Relaxed structures: amorphous C89H11 at 2.407 g/cm³

A learned potential made each cell by melting and quenching, and DFT then relaxed it at 0 K.

A cell of the glass, at a fixed density (C96H12), relaxed in r2SCAN+rVV10:
108
Lattice="9.2979 0 0 0 9.2979 0 0 0 9.2979" pbc="T T T"
C 2.664 6.275 0.033
C 3.654 0.613 0.27
C 2.763 1.636 0.277
C 7.151 6.773 0.295
C 0.4 7.372 0.281
C 8.899 2.383 0.538
C 7.533 2.161 0.71
C 1.456 6.382 0.655
C 8.465 6.678 0.69
C 4.572 7.901 0.672
C 3.757 5.577 0.769
C 4.791 6.473 0.94
C 0.627 8.781 0.998
C 3.687 4.141 1.125
C 6.177 6.203 1.148
C 3.691 8.867 1.222
C 2.161 2.072 1.546
C 2.452 3.549 1.504
C 4.884 3.453 1.458
C 0.912 5.444 1.527
C 8.827 5.674 1.541
C 0.553 1.969 1.683
C 6.628 1.622 1.763
C 5.23 2.058 1.808
C 1.336 4.194 1.933
C 6.585 5.21 2.007
C 0.22 0.526 2.106
C 7.908 4.832 2.117
C 1.34 8.817 2.337
C 5.702 4.187 2.394
C 2.84 9.077 2.491
C 7.065 0.644 2.703
C 0.398 3.227 2.693
C 2.83 1.39 2.796
C 8.339 0.14 2.88
C 4.338 1.707 3.008
C 8.379 3.809 2.959
H 4.482 7.781 3.012
H 6.321 0.185 3.347
C 0.694 7.891 3.339
H 4.719 0.791 3.467
C 3.541 8.082 3.482
C 5.77 3.62 3.626
C 8.694 8.283 3.653
C 2.822 6.822 3.841
C 1.407 6.782 3.864
C 1.965 1.804 4.033
C 4.78 2.72 4.036
C 0.969 2.988 4.125
C 0.701 5.57 4.224
C 8.07 3.975 4.421
C 1.543 4.448 4.366
C 8.588 5.393 4.43
C 7.48 6.266 4.545
C 7.683 7.669 4.524
C 3.606 5.871 4.562
C 6.572 4.117 4.775
C 2.827 4.749 4.916
C 6.265 5.625 4.901
C 3.937 8.522 4.874
C 5.014 6.341 5.018
C 2.042 0.975 5.072
C 8.949 2.969 5.141
C 4.724 2.839 5.387
C 4.959 7.757 5.434
C 2.907 9.218 5.517
C 8.204 1.751 5.644
C 7.275 8.357 5.649
C 6.766 1.786 6.017
C 6.102 3.21 5.955
H 0.032 3.441 6.043
C 9.017 0.743 6.114
C 2.818 4.005 6.171
C 1.189 0.844 6.299
C 3.637 2.933 6.289
H 1.216 6.157 6.347
C 5.998 8.489 6.369
C 8.447 8.803 6.375
C 5.847 0.813 6.51
C 2.113 8.927 6.627
H 1.373 1.69 6.95
C 0.901 5.343 6.975
C 1.749 4.237 7.125
C 8.917 7.815 7.176
C 6.067 3.875 7.306
C 4.71 1.179 7.446
C 3.677 2.179 7.434
C 8.154 6.592 7.42
C 8.927 5.374 7.536
H 5.068 4.142 7.639
H 3.832 6.8 7.593
C 2.014 7.949 7.645
C 6.035 7.926 7.789
C 8.477 4.156 8.143
C 2.907 6.995 8.121
C 1.507 3.304 8.174
C 7.006 4.109 8.229
C 7.003 7.021 8.185
C 0.648 8.069 8.241
C 2.645 2.395 8.414
C 4.529 0.344 8.505
H 1.156 0.894 8.588
C 0.115 3.241 8.705
H 8.775 0.419 8.849
C 5.16 8.43 8.754
C 0.517 0.105 8.926
H 6.938 2.443 9.148
H 6.592 4.457 9.167

A cell of the glass, at a fixed density (C97H12), relaxed in r2SCAN+rVV10:
109
Lattice="9.3297 0 0 0 9.3297 0 0 0 9.3297" pbc="T T T"
C 4.727 1.71 0.03
C 4.302 7.06 0.186
C 4.202 4.552 0.314
C 7.829 5.836 0.295
C 0.659 2.293 0.553
C 0.315 8.695 0.749
C 0.199 3.607 0.758
C 4.038 5.794 1.048
C 8.411 8.137 0.968
H 0.17 1.54 1.128
C 3.883 2.22 1.071
C 3.627 3.564 1.159
H 5.164 8.947 1.182
C 7.655 4.912 1.354
C 4.751 7.975 1.43
C 2.667 9.269 1.452
C 8.643 3.991 1.77
C 5.356 5.832 1.862
C 1.214 8.951 1.925
C 3.28 1.243 1.998
C 5.751 7.09 2.026
H 5.966 1.366 2.108
C 6.379 4.815 2.059
C 3.002 5.605 2.117
C 8.242 7.492 2.208
C 3.424 8.138 2.241
C 2.979 4.214 2.341
C 6.565 2.203 2.434
C 2.508 6.933 2.375
C 1.284 7.504 2.441
C 5.957 3.493 2.56
H 4.912 3.454 2.652
C 6.978 7.301 2.743
H 7.751 9.321 2.675
C 0.524 0.626 2.905
C 8.446 0.775 2.875
C 7.841 2.017 2.858
C 0.029 7.151 2.98
C 8.584 3.294 3.119
C 2.632 1.863 3.208
C 3.764 0.851 3.431
C 1.207 1.66 3.481
C 3.116 3.232 3.472
C 6.505 4.533 3.566
C 3.34 8.806 3.658
C 0.459 2.843 4.046
C 7.774 4.136 4.042
H 1.167 3.68 4.123
C 6.965 7.101 4.075
C 4.924 1.091 4.272
H 5.629 0.282 4.439
C 4.104 3.287 4.422
C 5.549 5.263 4.42
C 9.275 7.042 4.388
C 5.891 6.554 4.762
C 2.693 8.48 4.817
C 4.931 2.24 4.946
C 4.468 4.582 4.9
C 8.048 7.442 4.879
C 2.248 7.118 5.172
C 8.162 3.991 5.347
C 0.934 6.711 5.319
C 9.034 2.847 5.388
C 3.438 5.08 5.639
H 5.669 2.494 5.702
C 3.303 6.475 5.748
C 5.549 7.354 5.843
C 7.822 8.184 6.022
C 2.492 4.26 6.236
C 2.676 9.063 6.24
C 4.285 7.28 6.322
C 0.308 0.662 6.418
C 8.865 1.924 6.398
C 6.498 8.233 6.42
C 7.456 4.457 6.474
H 6.939 5.403 6.466
H 3.497 2.306 6.59
C 0.692 6.043 6.62
C 9.011 8.79 6.636
C 2.729 3.013 6.847
C 1.734 0.447 6.884
C 1.435 4.92 6.922
C 3.723 8.326 7.169
C 7.849 2.233 7.445
C 7.257 3.568 7.482
C 6.059 8.997 7.497
H 5.346 6.55 7.659
C 4.745 9.222 7.716
C 0.025 6.61 7.767
C 0.135 8.027 7.759
C 1.904 2.941 7.975
C 1.241 4.18 8.073
C 1.722 0.501 8.418
C 7.106 1.479 8.425
C 6.14 3.645 8.413
H 2.328 7.148 8.522
C 3.209 7.781 8.63
C 6.988 9.325 8.553
C 5.521 6.317 8.716
C 4.223 0.561 8.818
C 1.472 1.924 8.833
C 5.295 4.732 8.799
C 0.668 8.852 8.784
C 5.972 2.294 8.851
C 9.046 5.774 8.905
C 0.396 4.553 9.065
C 6.833 6.822 9.181
C 2.94 9.199 9.227
C 7.345 8.192 9.294

A cell of the glass, at a fixed density (C97H12), relaxed in r2SCAN+rVV10:
109
Lattice="9.3297 0 0 0 9.3297 0 0 0 9.3297" pbc="T T T"
C 7.103 1.034 0.045
C 4.523 0.62 0.223
C 5.834 1.597 0.231
H 1.324 8.508 0.216
C 5.586 3.057 0.273
H 8.823 4.18 0.339
H 2.657 5.068 0.275
C 0.453 3.689 0.407
C 8.809 6.33 0.616
C 3.768 7.382 0.593
C 4.909 8.475 0.561
H 8.43 8.731 0.587
C 4.839 5.998 0.727
C 7.349 6.667 0.708
C 3.242 2.715 0.825
C 4.504 3.483 1.006
C 7.787 0.144 1.067
C 3.391 1.251 1.183
C 2.712 4.979 1.363
C 6.233 6.185 1.44
C 0.975 3.098 1.641
C 4.233 4.894 1.596
C 2.008 0.692 1.709
H 8.098 2.079 1.71
C 0.398 6.446 1.684
C 2.387 3.528 1.783
C 8.611 1.144 1.929
C 1.926 6.157 1.945
C 2.827 7.475 1.873
C 5.525 8.528 1.873
C 0.778 1.612 1.969
C 6.8 8.912 2.047
H 3.97 1.24 2.115
C 1.87 8.73 2.061
C 6.29 5.557 2.643
C 9.293 7.246 2.837
C 0.527 2.837 3.022
H 1.902 5.924 3.018
C 4.926 5.062 3.09
C 4.783 8.497 3.114
C 2.78 3.312 3.187
C 0.954 8.376 3.232
C 3.558 7.537 3.277
C 8.231 0.825 3.413
C 7.547 5.617 3.386
C 8.52 3.233 3.527
C 8.119 7.003 3.521
C 7.011 9.176 3.482
C 4.005 2.871 3.778
C 7.817 2.169 3.924
C 5.1 3.727 3.862
C 8.365 4.66 3.908
C 4.152 6.192 3.915
C 0.121 0.093 4.012
C 5.559 9.208 4.011
C 1.611 3.107 4.074
C 2.347 8.158 4.13
H 2.617 9.222 4.15
H 0.638 6.02 4.295
C 7.384 7.943 4.33
C 3.619 1.865 4.777
C 0.128 5.221 4.844
C 6.961 2.407 5.045
C 6.044 3.499 4.986
C 2.286 2.151 5.077
C 1.105 4.155 5.074
C 4.063 6.118 5.292
C 5.283 0.131 5.395
C 0.259 0.15 5.358
C 2.192 7.872 5.571
C 7.041 7.762 5.676
C 4.324 1.094 5.753
C 7.665 1.908 6.143
C 3.176 7.014 6.108
C 5.805 4.236 6.205
C 8.941 5.876 6.154
C 1.179 8.684 6.169
C 8.724 0.923 6.259
C 1.428 3.785 6.327
C 4.848 5.3 6.282
C 6.019 8.677 6.298
C 2.111 2.576 6.396
C 7.875 6.855 6.452
C 3.934 1.287 7.138
H 8.413 3.381 7.311
C 7.571 2.659 7.401
C 6.399 3.694 7.419
C 0.218 5.553 7.394
C 2.911 2.245 7.527
C 1.292 4.578 7.534
C 3.509 6.87 7.48
C 9.059 0.625 7.584
H 2.242 5.138 7.623
C 4.564 5.85 7.557
C 5.536 8.844 7.628
C 0.888 8.929 7.557
C 7.891 6.968 7.852
C 4.56 0.492 8.029
C 8.137 1.63 8.477
C 8.943 6.248 8.461
C 5.908 4.138 8.644
C 2.905 7.5 8.593
C 1.688 8.281 8.563
C 1.344 3.676 8.721
C 5.124 5.353 8.716
C 2.57 2.851 8.752
C 6.965 7.312 8.847
C 5.88 8.149 8.776
H 8.857 2.157 9.106

A cell of the glass, at a fixed density (C97H12), relaxed in r2SCAN+rVV10:
109
Lattice="9.3297 0 0 0 9.3297 0 0 0 9.3297" pbc="T T T"
C 8.388 0.848 0.066
C 6.493 3.344 0.118
C 4.987 5.552 0.151
H 0.734 2.858 0.293
C 2.864 8.416 0.345
C 4.617 1.792 0.389
C 0.64 6.977 0.459
C 6.017 9.192 0.537
C 2.211 1.441 0.583
C 8.042 5.428 0.618
C 7.369 9.323 0.679
C 7.387 4.184 0.925
C 5.681 2.628 1.037
C 1.888 7.454 1.002
C 1.006 2.152 1.094
C 9.27 5.941 1.191
C 9.103 1.343 1.296
C 3.471 1.271 1.436
C 5.229 8.507 1.444
C 3.736 8.926 1.525
C 4.822 5.432 1.551
H 8.379 2.014 1.775
H 4.227 4.582 1.832
C 7.863 8.811 1.861
C 9.052 0.139 2.205
C 1.247 3.139 2.181
C 0.685 5.321 2.224
C 5.881 7.542 2.248
C 7.196 3.771 2.309
C 2.366 7.085 2.278
C 5.99 2.966 2.446
C 0.243 4.014 2.596
C 5.189 6.287 2.56
C 7.218 7.832 2.605
C 3.324 2.139 2.705
C 2.557 3.364 2.719
C 1.978 5.736 2.709
C 3.228 8.193 2.753
C 8.242 3.759 3.193
C 2.782 4.71 3.315
C 0.385 9.071 3.299
H 1.295 0.235 3.592
C 5.41 2.727 3.725
C 7.953 7.329 3.743
C 4.197 1.839 3.877
C 4.864 5.976 3.933
C 3.773 8.669 3.914
C 4.733 0.44 4.01
H 7.381 1.17 3.955
C 9.21 7.977 4.088
H 0.884 2.544 4.168
C 3.862 5.106 4.23
C 8.247 3.209 4.557
C 7.244 6.58 4.654
C 5.841 0.011 4.766
C 7.131 0.587 4.833
C 0.034 2.477 4.82
C 5.767 6.639 4.953
C 5.807 3.026 5.091
H 3.765 4.783 5.267
C 0.572 7.703 5.28
C 3.931 8.163 5.253
C 3.618 2.108 5.4
C 7.115 3.215 5.549
C 5.404 8.085 5.512
C 1.453 0.658 5.701
C 1.621 8.613 5.683
C 8.077 0.616 5.839
C 0.073 1.402 5.817
C 7.486 5.929 5.877
C 2.434 1.697 6.03
C 0.53 6.506 6.033
C 2.877 7.922 6.049
C 4.763 2.722 6.055
C 8.802 5.583 6.273
C 6.12 5.956 6.262
C 1.661 6.042 6.761
C 2.887 6.704 6.831
C 0.01 4.486 6.938
H 4.332 0.451 7.016
C 7.322 3.199 6.964
C 7.993 0.095 7.137
C 5.804 8.128 7.083
C 1.351 4.728 7.183
C 0.232 1.962 7.285
C 1.814 2.272 7.417
C 5.441 6.623 7.444
C 4.996 2.769 7.454
C 8.716 3.28 7.473
C 3.995 6.164 7.503
C 7.298 8.253 7.482
C 5.05 0.02 7.698
C 2.144 3.725 7.704
C 6.287 3.157 7.944
H 0.629 8.103 7.965
C 8.748 0.897 8.079
C 8.004 7.347 8.345
H 1.296 0.065 8.518
C 2.672 1.628 8.474
C 3.261 3.915 8.484
C 3.951 5.176 8.538
C 3.938 2.517 8.559
H 8.655 3.389 8.562
C 0.051 7.505 8.64
C 5.986 6.185 8.76
C 5.234 0.568 8.919
C 2.225 0.272 9.005
C 7.352 6.287 9.016
H 3.469 7.825 8.982

A cell of the glass, at a fixed density (C97H12), relaxed in r2SCAN+rVV10:
109
Lattice="9.3297 0 0 0 9.3297 0 0 0 9.3297" pbc="T T T"
C 6.36 5.123 0.053
C 6.617 6.693 0.161
H 1.749 8.92 0.227
C 1.932 5.642 0.334
C 2.022 3.004 0.44
C 4.875 1.78 0.534
C 3.463 1.074 0.572
C 5.67 2.938 0.573
C 5.173 7.021 0.554
C 8.711 4.701 0.666
C 8.482 8.262 0.766
C 8.446 1.429 0.867
H 8.427 5.691 1.015
C 5.713 4.293 1.144
C 7.339 7.593 1.149
C 8.809 0.189 1.365
C 2.427 5.057 1.573
C 2.416 3.691 1.713
C 9.012 2.413 1.789
C 5.11 7.777 1.772
C 3.092 0.589 1.904
C 8.761 3.84 1.906
C 2.649 8.547 2.124
H 0.833 6.376 2.172
C 6.432 8.108 2.172
C 5.445 4.815 2.332
C 0.473 0.324 2.365
C 3.742 7.754 2.381
H 5.074 0.77 2.648
C 1.271 8.443 2.576
C 0.496 1.69 2.69
C 0.559 7.223 2.779
C 2.681 5.662 2.882
C 3.248 1.123 3.117
C 5.965 0.872 3.224
C 2.628 3.448 3.216
C 8.439 4.38 3.151
C 6.808 9.1 3.228
C 3.338 6.742 3.325
H 0.974 2.113 3.555
C 5.289 4.469 3.602
C 8.094 5.719 3.616
C 8.825 6.96 3.641
C 6.213 2.089 3.808
C 3.549 2.433 3.804
C 2.372 4.649 3.888
C 5.106 3.069 4.129
C 7.829 9.168 4.246
C 7.515 2.277 4.341
C 8.327 3.444 4.34
C 3.041 0.429 4.382
H 5.603 7.53 4.423
C 5.607 5.397 4.713
C 7.137 5.595 4.725
C 8.612 8.071 4.659
C 3.56 7.089 4.788
C 8.135 1.119 4.86
C 5.062 6.783 5.003
C 3.292 1.583 5.088
C 1.893 5.206 5.138
C 3.572 8.59 5.074
C 9.256 3.582 5.382
C 0.574 4.858 5.588
C 5.129 3.33 5.676
C 2.472 6.409 5.652
C 9.138 1.288 5.873
C 5.311 4.62 5.945
C 7.645 5.871 5.947
C 9.321 8.218 5.873
C 4.22 1.238 6.125
C 9.076 5.821 6.108
C 4.332 9.102 6.115
C 0.209 2.594 6.345
C 0.297 0.128 6.493
C 5.12 2.17 6.512
C 5.352 6.915 6.459
C 0.307 7.007 6.736
H 7.047 8.899 6.733
C 1.862 6.999 6.777
C 6.676 6.358 6.921
C 5.39 5.525 7.081
C 5.024 8.232 7.135
H 5.953 1.972 7.175
C 0.993 2.733 7.608
C 1.107 0.278 7.676
C 6.525 8.639 7.66
H 7.885 4.276 7.979
C 8.713 7.256 7.985
C 2.477 7.605 8.033
C 1.585 1.501 8.083
H 8.264 1.707 8.065
C 7.169 7.175 8.057
C 3.812 8.409 8.083
H 0.331 5.448 8.232
H 4.467 4.256 8.481
C 5.027 5.197 8.478
C 6.601 0.425 8.649
C 1.36 8.492 8.649
C 1.216 3.623 8.709
C 7.603 1.566 8.919
C 4.1 0.032 8.992
C 7.537 4.214 9.019
C 2.804 6.458 9.008
C 0.005 7.877 8.985
C 0.679 4.923 9.103
C 5.375 0.665 9.174
C 6.916 2.856 9.244
C 4.257 6.278 9.215
C 2.336 1.77 9.292
